Relaxed point defects in GeIn3Ir5PtS4 (P2)

Each is one defect in a periodic cell, named by the atoms that it adds and removes. Nearby atoms may have rearranged, and its site needn't be the most stable one. Unless it was free, the lattice is the bulk crystal's, which may come from another functional.

One Ir vacancy (Ge4In12Ir19Pt4S16, charge -1), relaxed in r2SCAN:
55
Lattice="0 -11.2192 0 3.1343 -5.6096 9.2092 -9.7334 -5.6096 0.0187" pbc="T T T"
Ir -7.624 -12.511 0.042
Ir -7.155 -9.74 0.029
Ir -2.116 -9.732 0.012
Ir -9.732 -8.756 0.019
Ir -7.567 -6.921 0.025
Ge -0.002 -5.62 0.005
In -4.746 -8.422 0.052
Pt -4.96 -5.678 0.051
S -3.117 -11.133 1.59
S -3.24 -5.657 1.61
S -8.441 -13.943 1.68
S -8.148 -8.446 1.677
In -1.371 -8.349 2.235
In -6.6 -16.821 2.306
In -6.533 -11.177 2.305
In -1.661 -2.816 2.311
S -4.858 -13.988 2.928
S -0.103 -11.227 2.982
S -4.872 -8.411 2.961
S -0.11 -5.552 3.003
In -8.151 -14 4.413
Ir -5.808 -15.332 4.547
Ir -3.3 -14.306 4.614
Ir -5.467 -12.487 4.583
Ir -1.133 -12.489 4.645
Pt -8.161 -11.303 4.619
Pt 1.564 -11.306 4.602
Ge -3.297 -11.151 4.615
Ir -5.813 -9.716 4.63
Ir -0.782 -9.717 4.611
Ir -3.298 -8.693 4.609
Ir -5.463 -6.888 4.611
Ir -1.134 -6.889 4.62
Ge -3.297 -5.61 4.615
Ir -0.791 -15.332 4.686
In 1.553 -14 4.817
S -6.492 -16.772 6.225
S -6.502 -11.229 6.247
S -1.744 -13.988 6.301
S -1.735 -8.41 6.268
In -4.936 -14.034 6.92
In -0.062 -11.177 6.926
In 0.004 -5.605 6.923
In -5.237 -19.57 7
S -3.36 -16.878 7.624
S 1.837 -13.942 7.55
S -3.479 -11.131 7.638
S 1.549 -8.451 7.553
Ge -6.597 -22.409 9.226
Ir -4.479 -20.95 9.218
In -1.855 -19.646 9.178
Pt -1.636 -16.9 9.178
Ir 1.017 -12.513 9.191
Ir 0.558 -9.738 9.209
Ir 0.969 -6.923 9.202

One Ir vacancy (Ge4In12Ir19Pt4S16, charge -3), relaxed in r2SCAN:
55
Lattice="0 -11.2192 0 3.1343 -5.6096 9.2092 -9.7334 -5.6096 0.0187" pbc="T T T"
In -5.022 -14.045 0.039
Ir -7.588 -12.475 0.047
Ge -0.002 -11.12 0.006
Ir -2.161 -9.762 0.011
Pt -4.963 -5.704 0.028
Ge 0.002 -5.677 0.004
Ir -2.593 -4.114 0.025
Ir 0.001 -3.182 0.002
Ir -2.141 -1.32 0.02
S -3.113 -11.154 1.61
S -3.254 -5.66 1.611
S -8.393 -13.942 1.673
S -8.136 -8.451 1.662
In -1.344 -8.354 2.18
In -6.576 -16.767 2.297
In -6.492 -11.202 2.295
In -1.647 -2.818 2.302
S -4.878 -14.005 2.956
S -0.089 -11.224 2.981
S -4.881 -8.402 2.967
S -0.093 -5.568 2.98
In -8.154 -13.995 4.425
Ir -5.818 -15.306 4.614
Ir -0.78 -15.31 4.621
Ir -3.299 -14.33 4.61
Ir -5.437 -12.472 4.596
Ir -1.16 -12.475 4.634
Pt -8.165 -11.31 4.613
Pt 1.568 -11.309 4.61
Ge -3.297 -11.151 4.614
Ir -5.819 -9.703 4.647
Ir -0.78 -9.705 4.592
Ir -3.3 -8.693 4.611
Ir -5.466 -6.877 4.626
Ir -1.132 -6.88 4.602
Ge -3.297 -5.613 4.61
In 1.555 -13.995 4.807
S -6.509 -16.786 6.25
S -6.511 -11.226 6.249
S -1.728 -14.006 6.273
S -1.726 -8.401 6.263
In -0.02 -16.771 6.93
In -4.951 -14.035 6.928
In -0.105 -11.206 6.937
In -5.261 -19.57 7.052
S -3.344 -16.876 7.617
S 1.791 -13.947 7.56
S -3.49 -11.149 7.623
S 1.537 -8.453 7.57
Ir -4.446 -20.973 9.221
Pt -1.636 -16.923 9.199
Ir -4.002 -15.328 9.206
In -1.573 -14.041 9.189
Ir -4.462 -12.534 9.214
Ir 0.995 -12.48 9.184

One Ir vacancy (Ge4In12Ir19Pt4S16, charge -2, atomic moments summing to 0.8 μB), relaxed in r2SCAN:
55
Lattice="0 -11.2192 0 3.1343 -5.6096 9.2092 -9.7334 -5.6096 0.0187" pbc="T T T"
In -5.007 -14.043 0.009
Ir -7.607 -12.491 0.041
Ge 0.001 -11.158 0.003
Ir -2.141 -9.749 0.011
In -4.724 -8.429 0.01
Pt -4.962 -5.693 0.039
Ge 0 -5.648 0.004
Ir -2.584 -4.122 0.011
Ir 0.001 -3.165 0.001
Ir -2.153 -1.318 0.01
S -3.116 -11.144 1.602
S -3.249 -5.657 1.612
S -8.411 -13.941 1.677
S -8.141 -8.449 1.668
In -1.353 -8.352 2.207
In -6.589 -16.793 2.302
In -6.511 -11.191 2.298
In -1.654 -2.817 2.307
S -4.873 -14 2.944
S -0.095 -11.226 2.982
S -4.876 -8.406 2.964
S -0.1 -5.562 2.989
In -8.152 -13.996 4.428
Ir -5.813 -15.319 4.59
Ir -0.787 -15.321 4.647
Ir -3.3 -14.315 4.611
Ir -5.451 -12.477 4.587
Ir -1.147 -12.48 4.641
Pt -8.162 -11.304 4.615
Pt 1.565 -11.306 4.608
Ge -3.297 -11.151 4.612
Ir -5.815 -9.706 4.641
Ir -0.781 -9.709 4.599
Ir -3.298 -8.693 4.609
Ir -5.464 -6.881 4.617
Ir -1.133 -6.883 4.612
Ge -3.297 -5.609 4.611
In 1.553 -13.997 4.805
S -6.502 -16.782 6.241
S -6.505 -11.227 6.248
S -1.734 -14 6.285
S -1.731 -8.405 6.266
In -0.007 -16.796 6.926
In -4.944 -14.034 6.924
In -0.086 -11.193 6.933
In -5.253 -19.57 7.027
S -3.351 -16.876 7.619
S 1.809 -13.944 7.554
S -3.484 -11.14 7.629
S 1.543 -8.451 7.562
Ir -4.459 -20.962 9.22
Pt -1.636 -16.914 9.19
Ir -4.011 -15.339 9.222
Ir -4.447 -12.534 9.22
Ir 1.006 -12.496 9.191

One S vacancy (Ge4In12Ir20Pt4S15, charge -4), relaxed in r2SCAN:
55
Lattice="0 -11.2192 0 3.1343 -5.6096 9.2092 -9.7334 -5.6096 0.0187" pbc="T T T"
Ir -7.239 -9.772 0.048
Ir -2.516 -9.708 0.005
Ir -0.01 -8.611 0.016
In -4.89 -8.396 0.009
Ir -7.5 -6.929 0.017
Pt -4.867 -5.693 0.028
Ir -0.033 -3.052 0.031
S -8.154 -14.023 1.671
S -3.204 -11.194 1.656
S -8.146 -8.412 1.7
S -3.183 -5.597 1.651
In -1.864 -14.017 2.332
In -1.642 -8.415 2.306
In -6.398 -16.589 2.352
In -6.406 -11.412 2.357
S -0.034 -11.21 2.982
S -4.944 -8.452 2.973
S -0.085 -5.569 2.999
Ge -3.34 -16.715 4.492
Ge -3.33 -11.296 4.518
Ir -3.32 -14.266 4.61
In -8.061 -14.002 4.56
Ir -1.091 -12.458 4.641
Ir -0.715 -9.684 4.585
Ir -3.311 -8.771 4.569
In -8.171 -8.388 4.585
Ir -5.456 -6.906 4.62
Ir -1.178 -6.858 4.598
Pt -8.129 -16.92 4.672
Ir -5.741 -15.321 4.676
Ir -0.781 -15.31 4.651
Ir -5.468 -12.543 4.674
Ir -5.856 -9.745 4.679
Pt 1.535 -5.705 4.685
S -1.739 -8.411 6.223
S -6.43 -16.814 6.272
S -1.737 -13.971 6.273
S -6.502 -11.251 6.295
In -0.124 -16.784 6.918
In -0.079 -11.178 6.915
In -4.943 -8.436 6.91
In -4.937 -14.018 6.964
S -3.425 -16.796 7.563
S 1.533 -14.006 7.557
S -3.378 -11.25 7.586
S 1.56 -8.39 7.553
Ge -6.594 -11.189 9.141
In -1.778 -8.396 9.097
Ir -4.132 -20.975 9.202
Ir -4.384 -18.158 9.209
Pt -1.739 -16.925 9.191
Ge -6.59 -16.802 9.173
Ir 0.935 -12.51 9.207
Ir 0.575 -9.71 9.18
Ir 0.911 -6.886 9.19

One interstitial Ir atom (Ge4In12Ir21Pt4S16, charge +1), relaxed in r2SCAN:
57
Lattice="0 -11.2192 0 3.1343 -5.6096 9.2092 -9.7334 -5.6096 0.0187" pbc="T T T"
Pt -4.837 -11.302 0.033
Ir -2.459 -9.741 0.024
Ir -9.707 -8.679 0.044
Ir -7.531 -6.863 0.043
Ir -9.648 -14.333 0.13
Ir -7.5 -12.523 0.078
Ge -0.033 -5.536 0.067
S -3.182 -11.226 1.643
S -3.242 -5.582 1.6
S -7.901 -14.214 1.687
S -8.105 -8.423 1.666
Ir 0.578 -6.646 2.222
In -1.717 -13.865 2.303
In -6.499 -11.146 2.343
In -1.657 -8.479 2.317
In -6.44 -5.684 2.318
S -4.821 -14.033 2.994
S -0.071 -11.189 2.992
S -4.858 -8.422 2.967
S -0.878 -5.222 2.981
Pt -8.134 -16.94 4.611
Ir -5.763 -15.377 4.628
Ir -1.114 -12.473 4.624
Pt -8.11 -11.382 4.624
Ge -3.286 -11.198 4.641
Ir -5.733 -9.777 4.63
Ir -3.233 -8.697 4.576
Ir -1.032 -6.872 4.585
Ir -3.232 -14.346 4.663
In -8.092 -14.033 4.739
Ir -5.437 -12.539 4.661
Ir -0.72 -9.722 4.668
In -8.062 -8.431 4.677
Ir -5.462 -6.929 4.651
Ge -3.33 -16.82 4.779
Ir -0.665 -15.262 4.84
S -6.498 -16.838 6.27
S -6.482 -11.211 6.282
S -1.674 -8.36 6.252
S -1.718 -13.903 6.361
In 0.019 -16.781 6.928
In -4.92 -14.041 6.931
In -0.019 -11.198 6.91
In -4.926 -8.386 6.9
S -3.356 -11.315 7.511
S 1.604 -8.415 7.544
S -3.359 -16.868 7.618
S 1.681 -14.037 7.618
Ir -4.035 -9.743 9.016
In -1.69 -8.388 9.146
Ir -4.042 -15.319 9.184
In -1.668 -14.019 9.212
Ir 0.925 -12.516 9.17
Pt -1.728 -11.318 9.174
Ge -6.579 -11.222 9.184
Ir 0.626 -9.733 9.178
Ir 0.971 -6.892 9.167

One interstitial Ir atom (Ge4In12Ir21Pt4S16, charge +3), loosely relaxed in r2SCAN:
57
Lattice="0 -11.2192 0 3.1343 -5.6096 9.2092 -9.7334 -5.6096 0.0187" pbc="T T T"
In -4.912 -13.991 0.041
Pt -4.876 -11.117 0.021
Ir -7.526 -9.892 0.035
Ir -2.527 -1.486 0.031
Ir -7.339 -12.646 0.054
In -4.94 -8.402 0.052
Ir -7.261 -7.038 0.052
S -3.209 -11.169 1.623
Ir 0.011 -9.724 1.593
S -3.241 -5.573 1.62
S -8.211 -8.385 1.666
S -7.796 -14.106 1.807
In -6.545 -11.175 2.342
In -1.963 -8.146 2.35
In -6.425 -5.653 2.338
In -1.69 -2.818 2.294
S -4.843 -13.993 2.998
S -4.884 -8.394 2.989
S -0.106 -5.612 2.984
S 0.043 -11.325 3.096
Ir -0.713 -9.643 4.484
Ir -5.765 -15.361 4.628
Ir -0.773 -15.275 4.553
Ir -5.82 -9.737 4.604
In -8.143 -8.409 4.581
Pt 1.526 -5.705 4.634
Pt -8.12 -16.947 4.746
Ge -3.318 -16.797 4.742
Ir -3.293 -14.324 4.698
In -8.08 -14.004 4.694
Ir -5.483 -12.508 4.658
Ir -1.193 -12.452 4.658
Ge -3.341 -11.189 4.665
Ir -3.298 -8.716 4.67
Ir -5.462 -6.894 4.656
Ir -1.167 -6.823 4.667
S -1.652 -8.449 6.23
S -6.444 -16.802 6.328
S -1.679 -14.036 6.275
S -6.538 -11.19 6.264
In -0.105 -16.839 6.916
In -4.934 -13.999 6.937
In -0.127 -11.154 6.882
In -4.896 -8.446 6.892
S 1.433 -13.994 7.513
S 1.473 -8.4 7.528
S -3.401 -16.833 7.609
S -3.407 -11.241 7.56
Ir -6.629 -19.157 8.951
Ge -6.636 -11.357 8.97
Ge -6.594 -16.676 9.085
Ir 0.93 -15.522 9.147
Ir -6.619 -13.787 9.144
Ir -4.346 -21.094 9.185
Ir 0.54 -12.7 9.176
Pt -1.753 -11.08 9.177
Ir 0.933 -9.938 9.167

One interstitial Ir atom (Ge4In12Ir21Pt4S16, charge -1), relaxed in r2SCAN:
57
Lattice="0 -11.2192 0 3.1343 -5.6096 9.2092 -9.7334 -5.6096 0.0187" pbc="T T T"
Ir -7.202 -15.366 0.017
In -4.893 -14.003 0.023
Ir -7.547 -12.512 0.023
Pt -4.848 -11.318 0.037
Ir -7.196 -9.724 0.043
Ir -2.5 -9.749 0.01
In -4.827 -8.416 0.067
Ir -2.517 -4.158 0.144
S -8.201 -14.044 1.64
S -8.198 -8.396 1.634
S -3.175 -11.217 1.661
S -3.818 -5.193 1.764
In -6.635 -16.815 2.326
In -1.66 -13.942 2.326
In -6.439 -11.188 2.335
In -1.652 -8.469 2.329
Ir -1.798 -5.799 2.402
S 0.347 -5.256 2.806
S -4.875 -13.998 3.016
S -0.104 -11.237 2.996
S -4.8 -8.435 3.015
Ir -0.808 -4.182 4.536
Ir -5.841 -15.32 4.633
Ir -1.135 -12.537 4.641
Pt 1.56 -11.334 4.635
Ir -0.802 -9.78 4.634
Ir -5.825 -9.74 4.63
In -8.159 -8.416 4.624
In 1.518 -8.426 4.593
Ir -5.458 -6.893 4.604
Ge -3.262 -5.623 4.569
Ir -3.313 -14.285 4.705
Ir -5.501 -12.499 4.655
Pt 1.55 -5.772 4.685
Ge -3.313 -11.225 4.803
Ir -3.298 -8.731 4.767
Ir -1.164 -6.957 4.798
S -6.487 -16.834 6.253
S -1.645 -14.109 6.275
S -6.511 -11.212 6.312
S -1.652 -8.51 6.37
In -4.945 -19.622 6.93
In -4.95 -14.063 6.929
In -0.037 -11.307 6.921
In -0.108 -5.668 6.927
S 1.501 -14.08 7.506
S -3.443 -11.228 7.51
S -3.367 -16.819 7.613
S 1.439 -8.49 7.58
Pt -1.729 -11.381 9.046
Ir -6.59 -19.953 9.126
Ge -6.564 -16.824 9.076
Ir -6.603 -14.317 9.133
Ir 1.067 -12.509 9.106
Ge -6.582 -11.219 9.068
Ir -4.411 -12.515 9.206
Ir 0.981 -6.902 9.21

One interstitial Ir atom (Ge4In12Ir21Pt4S16, charge -3), loosely relaxed in r2SCAN:
57
Lattice="0 -11.2192 0 3.1343 -5.6096 9.2092 -9.7334 -5.6096 0.0187" pbc="T T T"
Ir -9.718 -8.358 0.034
Pt -4.845 -5.571 0.046
Ir -7.234 -15.418 0.13
In -4.816 -14.002 0.139
Ir -7.145 -12.606 0.119
Ir -2.4 -12.576 0.074
Pt -4.863 -11.163 0.066
Ir -7.302 -6.982 0.088
Ge 0.101 -0.271 0.319
Ir 0.015 -7.348 0.843
S -3.16 -5.626 1.642
S -3.196 -11.129 1.681
S -8.093 -8.472 1.68
S -7.955 -14.019 1.792
In -1.798 -8.567 2.285
In -1.711 -2.823 2.281
In -6.454 -16.755 2.367
In -6.52 -11.152 2.351
S -0.076 -11.182 2.939
S -4.857 -8.294 2.949
S -0.062 -5.833 2.884
S -4.973 -13.911 3.084
Ir -5.861 -9.639 4.518
Ir -0.819 -4.18 4.45
Ir -5.453 -18.03 4.638
Pt -8.149 -16.903 4.593
Ge -3.246 -16.768 4.6
Ir -3.307 -14.271 4.609
In 1.498 -13.993 4.571
Ir -1.092 -12.531 4.552
Ge -3.282 -11.19 4.636
Ir -0.749 -9.723 4.646
Ir -3.297 -8.68 4.617
In 1.573 -8.347 4.646
Pt 1.565 -5.667 4.618
Ir -5.839 -15.268 4.735
Ir -1.075 -6.916 4.689
Ir -5.475 -12.392 4.769
S -1.642 -14.082 6.171
S -6.561 -16.807 6.309
S -6.517 -10.899 6.346
S -1.718 -8.441 6.301
In -0.121 -11.205 6.878
In -0.066 -5.607 6.903
In -4.779 -19.426 6.962
In -4.893 -13.934 6.951
S 1.388 -13.953 7.428
S -3.318 -16.863 7.578
S -3.358 -11.172 7.619
S 1.518 -8.311 7.56
Ir -6.603 -20.672 8.366
Ge -6.651 -16.501 8.918
Ir -4.219 -15.43 9.143
Ir 0.577 -15.383 9.11
In -1.753 -13.981 9.11
Ir 0.66 -12.573 9.088
Ir 0.763 -9.805 9.163

One interstitial Ir atom (Ge4In12Ir21Pt4S16, charge +2, atomic moments summing to 0.9 μB), relaxed in r2SCAN:
57
Lattice="0 -11.2192 0 3.1343 -5.6096 9.2092 -9.7334 -5.6096 0.0187" pbc="T T T"
In -4.899 -13.983 0.042
Ir -7.536 -9.901 0.034
In -4.929 -8.408 0.037
Ir -7.245 -7.045 0.045
Ir -2.517 -1.475 0.023
Ir -7.34 -12.671 0.099
S -3.211 -11.168 1.614
Ir 0.027 -9.673 1.628
S -3.247 -5.566 1.612
S -8.194 -8.385 1.665
S -7.733 -14.153 1.831
In -1.675 -14.019 2.3
In -6.546 -11.196 2.34
In -1.972 -8.138 2.343
In -6.43 -5.645 2.342
S -4.834 -14.01 3
S -4.896 -8.386 2.984
S -0.119 -5.618 2.976
S 0.05 -11.339 3.086
Ir -0.707 -9.635 4.49
Ir -5.755 -15.361 4.641
Ir -0.766 -15.278 4.554
Ir -5.476 -12.514 4.649
Ge -3.338 -11.188 4.637
Ir -5.824 -9.743 4.593
In -8.143 -8.411 4.581
Pt 1.525 -5.718 4.617
Ir -5.467 -18.112 4.665
Ir -3.282 -14.328 4.703
In -8.074 -14.011 4.699
Ir -1.197 -12.438 4.655
Pt 1.606 -11.341 4.746
Ir -3.3 -8.715 4.656
Ir -1.174 -6.827 4.675
Ge -3.319 -16.796 4.766
S -1.667 -8.453 6.232
S -6.447 -16.798 6.341
S -1.667 -14.023 6.274
S -6.542 -11.197 6.251
In -0.107 -16.83 6.913
In -4.928 -14.006 6.939
In -0.13 -11.141 6.884
In -4.92 -8.436 6.887
S 1.395 -13.992 7.486
S -3.412 -11.24 7.548
S 1.497 -8.392 7.53
S -3.425 -16.861 7.617
Ir -6.657 -19.175 8.931
Ge -6.627 -11.327 9.001
Ge -6.596 -16.714 9.098
Ir -4.386 -9.882 9.148
Pt -1.749 -16.727 9.217
Ir 0.941 -15.508 9.153
Ir -6.61 -13.771 9.162
Ir 0.538 -12.685 9.163
Pt -1.766 -11.065 9.177
Ir 0.937 -9.924 9.17

One interstitial Ir atom (Ge4In12Ir21Pt4S16, charge -2, atomic moments summing to 0.8 μB), loosely relaxed in r2SCAN:
57
Lattice="0 -11.2192 0 3.1343 -5.6096 9.2092 -9.7334 -5.6096 0.0187" pbc="T T T"
Ir -9.722 -8.336 0.041
Pt -4.84 -5.567 0.035
Ir -7.247 -15.439 0.143
In -4.813 -14.009 0.13
Ir -7.144 -12.627 0.126
Ir -2.398 -12.567 0.065
Pt -4.871 -11.158 0.062
Ir -7.287 -7.003 0.077
Ge -9.608 -5.864 0.327
Ir 0.001 -7.389 0.819
S -3.164 -5.617 1.642
S -3.213 -11.145 1.681
S -8.095 -8.471 1.682
S -7.949 -14.015 1.793
In -1.701 -14.035 2.286
In -6.522 -11.145 2.348
In -1.823 -8.542 2.313
In -6.446 -16.762 2.367
S -4.85 -8.297 2.943
S -0.062 -5.816 2.894
S -0.069 -11.176 2.956
S -4.957 -13.904 3.07
Ir -5.857 -9.64 4.511
Ir -0.82 -4.173 4.461
Ir -5.445 -18.033 4.626
Pt -8.145 -16.908 4.612
Ge -3.25 -16.759 4.588
Ir -3.307 -14.27 4.612
In 1.503 -13.996 4.561
Ir -1.099 -12.52 4.56
Ir -3.297 -8.69 4.626
In 1.575 -8.348 4.646
Pt 1.565 -5.666 4.622
Ir -5.834 -15.268 4.712
Ge -3.28 -11.19 4.655
Ir -0.75 -9.719 4.65
Ir -1.083 -6.908 4.69
Ir -5.475 -12.39 4.756
S -1.646 -14.077 6.179
S -6.535 -16.797 6.295
S -6.517 -10.905 6.332
S -1.717 -8.431 6.304
In -4.76 -19.441 6.944
In -4.896 -13.932 6.945
In -0.119 -11.205 6.879
In -0.07 -5.611 6.906
S 1.354 -13.978 7.43
S -3.332 -16.864 7.58
S -3.357 -11.175 7.62
S 1.524 -8.307 7.559
Ir -6.595 -20.656 8.349
Ge -6.662 -16.5 8.95
Ir -4.261 -15.459 9.149
Ir 0.585 -15.378 9.122
In -1.754 -13.98 9.118
Ir 0.672 -12.568 9.087
Ir 0.776 -9.802 9.167

One interstitial Pt atom (Ge4In12Ir20Pt5S16, charge +2), relaxed in r2SCAN:
57
Lattice="0 -11.2192 0 3.1343 -5.6096 9.2092 -9.7334 -5.6096 0.0187" pbc="T T T"
Ir -7.66 -12.494 0.024
Ir -7.219 -9.753 0.043
Ir -7.547 -6.895 0.019
Ir -2.171 -6.938 0.017
Ge -0.042 -5.56 0.001
Ir -7.219 -15.315 0.082
S -3.184 -11.197 1.604
S -3.226 -5.625 1.637
S -8.496 -13.882 1.672
S -8.136 -8.41 1.683
Pt -6.28 -14.126 2.319
In -6.533 -11.159 2.315
In -1.762 -8.437 2.322
In -6.53 -5.7 2.346
In -1.486 -2.806 2.302
S -4.223 -13.581 2.922
S -0.133 -11.241 3.002
S -4.905 -8.439 2.965
S -0.123 -5.606 2.999
In 1.57 -14.028 4.619
Ir -5.511 -12.586 4.601
Pt 1.516 -11.336 4.642
Ir -5.815 -9.789 4.616
Ir -0.815 -9.736 4.625
Ir -3.325 -8.658 4.647
Ir -5.551 -6.931 4.617
Pt 1.551 -5.712 4.622
Ir -5.864 -15.368 4.725
Ir -0.788 -15.343 4.65
Ir -1.177 -12.52 4.659
Ge -3.306 -11.138 4.726
In 1.529 -8.423 4.729
Ir -1.136 -6.887 4.652
Ge -3.355 -5.689 4.65
Ir -3.323 -14.45 4.761
S -6.509 -11.283 6.239
S -6.54 -16.864 6.261
S -1.697 -14.035 6.333
S -1.731 -8.412 6.286
In -0.108 -11.211 6.917
In -4.944 -8.419 6.908
In -0.094 -5.621 6.911
In -4.938 -14.057 6.956
S 1.496 -13.994 7.503
S -3.417 -16.86 7.605
S -3.437 -11.161 7.625
S 1.56 -8.442 7.551
Ir -6.6 -20.046 9.035
Ge -6.61 -11.295 9.097
In -1.667 -8.401 9.1
Pt -1.735 -16.918 9.204
Ir 0.624 -15.347 9.172
Ir -6.591 -14.293 9.225
In -1.742 -14.027 9.216
Pt -1.734 -11.328 9.188
Ir 0.638 -9.777 9.196
Ir 0.934 -6.904 9.16

One interstitial Pt atom (Ge4In12Ir20Pt5S16, charge +4), loosely relaxed in r2SCAN:
57
Lattice="0 -11.2192 0 3.1343 -5.6096 9.2092 -9.7334 -5.6096 0.0187" pbc="T T T"
Ir -7.413 -9.827 0.025
In -4.968 -8.379 0.038
Ir -7.408 -6.944 0.015
Ir -2.49 -1.508 0.043
Ir -7.354 -15.365 0.073
In -4.888 -14.007 0.057
S -3.221 -11.191 1.627
Pt 0.003 -9.847 1.585
S -3.264 -5.616 1.634
S -7.947 -13.875 1.729
S -8.203 -8.383 1.662
In -6.513 -11.127 2.335
In -6.459 -5.618 2.339
In -1.69 -2.862 2.289
In -1.946 -8.191 2.358
S -4.859 -13.996 2.977
S -4.894 -8.402 2.998
S -0.086 -5.602 2.986
S 0.038 -11.466 3.106
Ir -0.78 -15.278 4.55
Ir -0.735 -9.702 4.474
Ir -5.484 -18.106 4.642
Ir -5.787 -15.35 4.621
In -8.122 -13.997 4.642
Ir -5.497 -12.514 4.64
Ir -5.804 -9.742 4.643
In -8.132 -8.413 4.624
Pt 1.538 -5.684 4.647
Ge -3.307 -16.82 4.729
Ir -3.316 -14.327 4.684
Ir -1.259 -12.459 4.686
Pt 1.599 -11.322 4.746
Ge -3.37 -11.163 4.692
Ir -3.293 -8.69 4.678
Ir -1.132 -6.841 4.663
S -1.623 -8.469 6.216
S -6.437 -16.776 6.319
S -1.712 -14.061 6.279
S -6.528 -11.218 6.285
In -0.089 -16.813 6.908
In -4.941 -13.986 6.925
In -0.147 -11.199 6.889
In -4.885 -8.394 6.918
S -3.339 -16.752 7.544
S 1.44 -8.447 7.517
S 1.542 -13.999 7.568
S -3.435 -11.158 7.58
Ge 3.042 -5.888 8.936
Ir -6.553 -19.087 9.057
Ge -6.571 -16.612 9.064
Ir 3.097 -8.36 9.126
Ir -4.1 -18.164 9.185
Pt -1.69 -16.73 9.184
Ir 0.949 -15.56 9.155
Ir 0.557 -12.735 9.203
Pt -1.768 -11.153 9.184
Ir 0.851 -9.975 9.151

One interstitial Pt atom (Ge4In12Ir20Pt5S16, charge -2), relaxed in r2SCAN:
57
Lattice="0 -11.2192 0 3.1343 -5.6096 9.2092 -9.7334 -5.6096 0.0187" pbc="T T T"
Pt -4.867 -11.284 0.023
Ge -9.717 -11.218 0.03
Ir -2.49 -9.699 0.011
Ir -7.541 -6.871 0.025
Ir -0.005 -3.095 0.021
S -3.192 -11.193 1.637
S -8.108 -8.44 1.634
S -3.228 -5.593 1.577
S -8.166 -14.42 1.724
In -1.714 -13.907 2.29
Pt -8.809 -12.3 2.336
In -6.417 -11.111 2.332
In -1.653 -8.4 2.283
In -6.475 -5.605 2.278
S -0.689 -5.239 2.869
S -4.886 -13.987 2.974
S -0.112 -11.207 2.964
S -4.831 -8.409 2.952
Ir -1.152 -6.788 4.537
Pt -8.171 -16.931 4.583
Ge -3.341 -16.803 4.625
Ir -5.808 -15.331 4.621
Ir -3.254 -14.326 4.576
Ir -1.126 -12.475 4.619
Ir -5.764 -9.724 4.598
Ir -0.741 -9.696 4.6
Ir -3.252 -8.658 4.628
In -8.106 -8.431 4.589
Ir -5.495 -6.887 4.572
In -8.132 -13.993 4.701
Ir -5.435 -12.5 4.685
Ge -3.285 -11.16 4.739
Ir -0.702 -15.276 4.785
Pt 1.625 -5.742 4.842
S -6.527 -16.831 6.227
S -1.631 -8.331 6.239
S -1.76 -13.935 6.313
S -6.374 -11.172 6.35
In -0.029 -16.769 6.937
In -4.938 -14.019 6.912
In -0.07 -11.194 6.888
In -4.914 -8.391 6.882
S -3.33 -16.826 7.53
S 1.596 -14.019 7.539
S -3.406 -11.226 7.522
S 1.58 -8.411 7.541
Ir -4.447 -18.06 9.06
Ir -4.07 -15.32 9.116
Ge -6.585 -11.232 9.14
Ir -3.981 -9.659 9.115
Ir 0.594 -9.736 9.149
Ir -6.541 -20.001 9.189
In -1.697 -19.573 9.172
In -1.71 -13.998 9.169
Ir 0.989 -12.491 9.163
Pt -1.741 -11.325 9.156
Ir 0.944 -6.892 9.171

One interstitial Pt atom (Ge4In12Ir20Pt5S16, charge -4), relaxed in r2SCAN:
57
Lattice="0 -11.2192 0 3.1343 -5.6096 9.2092 -9.7334 -5.6096 0.0187" pbc="T T T"
Pt -4.934 -11.289 0.045
Ir -2.499 -4.137 0.028
Ir -2.196 -12.495 0.054
Ir -7.538 -6.834 0.054
Ge -0.036 -5.527 0.165
S -3.213 -5.643 1.633
S -8.181 -13.92 1.666
S -3.249 -11.196 1.669
S -8.108 -8.391 1.652
In -6.543 -16.779 2.303
In -1.634 -13.97 2.275
In -1.963 -8.56 2.316
In -6.67 -11.151 2.393
S 0.251 -5.304 2.568
S -0.095 -11.188 2.947
S -4.971 -13.955 2.956
S -4.824 -8.469 2.973
Pt 0.105 -7.454 3.326
Ge -3.499 -16.676 4.449
Ir -0.723 -4.142 4.366
Ir -3.256 -14.215 4.492
In -8.13 -8.461 4.547
Pt -8.135 -16.964 4.569
Ir -5.714 -15.412 4.626
Ir -1.144 -12.451 4.634
Ir -5.784 -9.777 4.589
Ir -5.54 -6.975 4.555
Ir -5.471 -12.54 4.729
Ir -0.614 -9.735 4.688
Ir -3.247 -8.741 4.721
Ge -3.281 -11.222 4.77
In -7.948 -14.068 5.042
Pt 1.546 -5.716 5.016
Ir -1.564 -6.563 5.095
S -1.634 -14.132 6.126
S -6.502 -16.901 6.24
S -1.631 -8.469 6.307
S -6.378 -11.17 6.405
In -4.86 -14.016 6.923
In -0.09 -11.234 6.91
In -4.917 -8.402 6.907
In -0.106 -16.767 7.027
S 1.542 -14.029 7.502
S -3.417 -16.783 7.56
S -3.394 -11.203 7.581
S 1.531 -8.395 7.623
Ir -6.544 -19.877 9.122
In -1.697 -13.99 9.105
Ir 0.951 -12.515 9.142
Ge -6.577 -22.37 9.217
Ir -4.065 -20.915 9.219
In -1.718 -19.593 9.202
Ir -4.417 -18.074 9.207
Ir -4.044 -15.257 9.167
Ir 0.64 -15.33 9.205
Ir -6.565 -14.221 9.203
Pt -1.736 -11.297 9.208
